Relaxed structures: P-4m2 CdZnTe2(100) [zincblende (110)] on Pnma Bi2S3(100)

3 cells of CdZnTe2(100) on 2 of Bi2S3(100), with [011] along [010]; the film is strained by +3.2% and +1.2% in the plane and −1.4% along its normal. The learned potential PET-MAD placed the film on the substrate, for up to three pairs of terminations. DFT then relaxed up to 6 Å on each side of the interface, with the rest of the substrate held and the rest of the film rigid, and the same atoms of each slab alone.

The interface (32 Bi, 15 Cd, 48 S, 30 Te and 15 Zn atoms), relaxed in r2SCAN+rVV10:
140
Lattice="7.9724 0 0 0 11.1017 0 0 0 57.6" pbc="T T F"
S 0.989 2.112 6.702
S 4.975 2.112 6.702
Bi 2.981 0.486 7.46
Bi 6.967 0.486 7.46
S 2.98 5.05 7.66
S 6.966 5.05 7.66
S 0.99 9.658 8.68
S 4.976 9.658 8.68
Bi 0.987 3.841 8.874
Bi 4.973 3.841 8.874
Bi 2.984 7.551 9.448
Bi 6.97 7.551 9.448
S 2.982 1.465 9.804
S 6.968 1.465 9.804
S 0.989 6.193 10.629
S 4.975 6.193 10.629
Bi 0.99 10.809 11.035
Bi 4.976 10.809 11.035
S 2.984 9.006 11.679
S 6.97 9.006 11.679
S 0.997 3.408 12.493
S 4.983 3.408 12.493
Bi 2.99 5.189 13.107
Bi 6.976 5.189 13.107
S 2.99 0.631 13.543
S 6.976 0.631 13.543
S 0.997 6.979 14.375
S 4.983 6.979 14.375
Bi 0.997 1.936 14.766
Bi 4.983 1.936 14.766
Bi 2.99 9.166 15.098
Bi 6.976 9.166 15.098
S 2.99 4.123 15.489
S 6.976 4.123 15.489
S 0.997 10.471 16.32
S 4.983 10.471 16.32
Bi 0.997 5.913 16.757
Bi 4.983 5.913 16.757
S 2.99 7.694 17.37
S 6.976 7.694 17.37
S 0.997 2.143 18.183
S 4.983 2.143 18.183
Bi 2.99 0.362 18.796
Bi 6.976 0.362 18.796
S 2.99 4.92 19.233
S 6.976 4.92 19.233
S 0.997 9.674 20.065
S 4.983 9.674 20.065
Bi 0.997 3.615 20.456
Bi 4.983 3.615 20.456
Bi 2.99 7.487 20.787
Bi 6.976 7.487 20.787
S 2.99 1.428 21.178
S 6.976 1.428 21.178
S 0.997 6.182 22.01
S 4.983 6.182 22.01
Bi 0.997 10.739 22.447
Bi 4.983 10.739 22.447
S 2.99 8.958 23.06
S 6.976 8.958 23.06
S 1.046 3.473 23.871
S 5.061 3.455 23.876
Bi 3.093 5.296 24.51
Bi 7.045 5.279 24.542
S 7.033 0.63 24.919
S 3.049 0.694 24.874
S 5.037 7.048 25.734
S 1.054 6.963 25.764
Bi 1.071 2.03 26.096
Bi 5.016 1.997 26.088
Bi 3.046 9.315 26.533
Bi 7.035 9.485 26.59
S 3.064 4.095 26.869
S 7.038 4.111 26.902
S 1.088 10.614 27.812
S 5.005 10.562 27.827
Bi 1.105 5.902 28.09
Bi 4.962 6.026 28.166
S 2.989 7.753 28.716
S 7.089 7.562 28.831
Te 1.97 2.824 30.863
Te 7.142 10.461 31.001
Zn 7.001 7.827 31.228
Te 4.704 6.279 31.389
Zn 1.457 0.352 31.647
Zn 4.157 3.789 31.875
Cd 0.558 3.819 33.142
Te 0.397 6.659 33.218
Cd 3.066 7.505 33.32
Te 3.095 10.335 33.35
Cd 5.839 11.095 33.351
Te 5.863 2.816 33.523
Te 1.967 2.82 35.442
Zn 1.841 0.113 35.529
Te 4.629 6.507 35.496
Zn 7.166 7.46 35.485
Te 7.324 10.141 35.541
Zn 4.48 3.83 35.564
Cd 5.816 0.08 37.691
Te 5.756 2.921 37.69
Cd 0.501 3.78 37.691
Te 0.441 6.622 37.69
Cd 3.158 7.481 37.691
Te 3.098 10.322 37.69
Zn 1.849 0.089 39.876
Te 1.994 2.775 39.875
Zn 4.506 3.79 39.876
Te 4.651 6.476 39.875
Zn 7.164 7.49 39.876
Te 7.309 10.176 39.875
Cd 5.816 0.08 42.061
Te 5.756 2.921 42.059
Cd 0.501 3.78 42.061
Te 0.441 6.622 42.059
Cd 3.158 7.481 42.061
Te 3.098 10.322 42.059
Zn 1.849 0.089 44.245
Te 1.994 2.775 44.245
Zn 4.506 3.79 44.245
Te 4.651 6.476 44.245
Zn 7.164 7.49 44.245
Te 7.309 10.176 44.245
Cd 5.816 0.08 46.431
Te 5.756 2.921 46.429
Cd 0.501 3.78 46.431
Te 0.441 6.622 46.429
Cd 3.158 7.481 46.431
Te 3.098 10.322 46.429
Te 2.005 2.782 48.62
Te 4.663 6.482 48.62
Te 7.32 10.183 48.62
Zn 1.867 0.092 48.653
Zn 4.525 3.793 48.653
Zn 7.182 7.493 48.653
Cd 5.43 0.358 50.205
Cd 0.115 4.059 50.205
Cd 2.773 7.759 50.205
Te 5.618 3.03 50.905
Te 0.303 6.731 50.905
Te 2.96 10.431 50.905

The strained slab of P-4m2 CdZnTe2(100) [zincblende (110)] alone (15 Cd, 30 Te and 15 Zn atoms), relaxed in r2SCAN+rVV10:
60
Lattice="7.9724 0 0 0 11.1017 0 0 0 33.6" pbc="T T F"
Te 1.921 2.835 6.822
Te 4.578 6.537 6.823
Te 7.234 10.237 6.822
Zn 1.473 0.351 7.592
Zn 4.13 4.052 7.593
Zn 6.789 7.753 7.596
Cd 5.842 0.07 9.089
Cd 0.527 3.771 9.09
Cd 3.184 7.471 9.091
Te 5.781 2.908 9.263
Te 0.466 6.608 9.264
Te 3.123 10.309 9.262
Zn 1.837 0.098 11.42
Te 1.981 2.786 11.354
Zn 4.494 3.799 11.421
Te 4.638 6.487 11.354
Zn 7.151 7.5 11.421
Te 7.296 10.189 11.354
Cd 5.829 0.071 13.565
Te 5.769 2.912 13.563
Cd 0.514 3.771 13.565
Te 0.454 6.613 13.563
Cd 3.171 7.472 13.565
Te 3.111 10.313 13.563
Zn 1.861 0.08 15.749
Te 2.007 2.766 15.748
Zn 4.519 3.781 15.749
Te 4.664 6.467 15.748
Zn 7.176 7.481 15.749
Te 7.321 10.167 15.748
Cd 5.829 0.071 17.935
Te 5.769 2.912 17.933
Cd 0.514 3.771 17.935
Te 0.454 6.613 17.933
Cd 3.171 7.472 17.935
Te 3.111 10.313 17.933
Zn 1.861 0.08 20.119
Te 2.007 2.766 20.118
Zn 4.519 3.781 20.119
Te 4.664 6.467 20.118
Zn 7.176 7.481 20.119
Te 7.321 10.167 20.118
Cd 5.829 0.071 22.304
Te 5.769 2.912 22.303
Cd 0.514 3.771 22.304
Te 0.454 6.613 22.303
Cd 3.171 7.472 22.304
Te 3.111 10.313 22.303
Zn 1.88 0.083 24.526
Te 2.018 2.773 24.494
Zn 4.537 3.784 24.526
Te 4.676 6.473 24.494
Zn 7.195 7.484 24.526
Te 7.333 10.174 24.494
Cd 5.443 0.349 26.079
Cd 0.128 4.05 26.079
Cd 2.785 7.75 26.079
Te 5.63 3.021 26.779
Te 0.315 6.722 26.779
Te 2.973 10.422 26.779

The strained slab of P-4m2 CdZnTe2(100) [zincblende (110)] alone (15 Cd, 30 Te and 15 Zn atoms), relaxed in r2SCAN+rVV10:
60
Lattice="7.9724 0 0 0 11.1017 0 0 0 33.6" pbc="T T F"
Te 1.776 2.966 6.825
Te 4.433 6.666 6.829
Te 7.09 10.367 6.829
Cd 1.581 0.3 7.535
Cd 4.236 3.998 7.539
Cd 6.897 7.7 7.535
Zn 5.984 0.039 9.068
Te 6.126 2.726 9.124
Zn 0.669 3.739 9.068
Te 0.812 6.427 9.123
Zn 3.328 7.438 9.069
Te 3.468 10.125 9.121
Cd 1.969 0.016 11.326
Te 1.906 2.862 11.285
Cd 4.627 3.719 11.328
Te 4.567 6.564 11.287
Cd 7.288 7.42 11.326
Te 7.223 10.263 11.286
Zn 5.992 0.024 13.477
Te 6.137 2.71 13.477
Zn 0.677 3.725 13.477
Te 0.822 6.411 13.477
Zn 3.334 7.425 13.477
Te 3.48 10.111 13.477
Cd 1.987 0.015 15.663
Te 1.927 2.857 15.662
Cd 4.644 3.715 15.663
Te 4.584 6.557 15.662
Cd 7.302 7.416 15.663
Te 7.242 10.258 15.662
Zn 5.992 0.024 17.847
Te 6.137 2.71 17.846
Zn 0.677 3.725 17.847
Te 0.822 6.411 17.846
Zn 3.334 7.425 17.847
Te 3.48 10.111 17.846
Cd 1.987 0.015 20.033
Te 1.927 2.857 20.031
Cd 4.644 3.715 20.033
Te 4.584 6.557 20.031
Cd 7.302 7.416 20.033
Te 7.242 10.258 20.031
Zn 5.992 0.024 22.217
Te 6.137 2.71 22.216
Zn 0.677 3.725 22.217
Te 0.822 6.411 22.216
Zn 3.334 7.425 22.217
Te 3.48 10.111 22.216
Te 1.973 2.827 24.353
Te 4.63 6.527 24.353
Te 7.287 10.228 24.353
Cd 4.699 3.684 24.488
Cd 7.356 7.384 24.488
Cd 2.042 11.085 24.488
Zn 5.63 0.272 26.014
Zn 0.316 3.973 26.014
Zn 2.973 7.673 26.014
Te 6.075 2.758 26.774
Te 0.76 6.459 26.774
Te 3.418 10.16 26.774
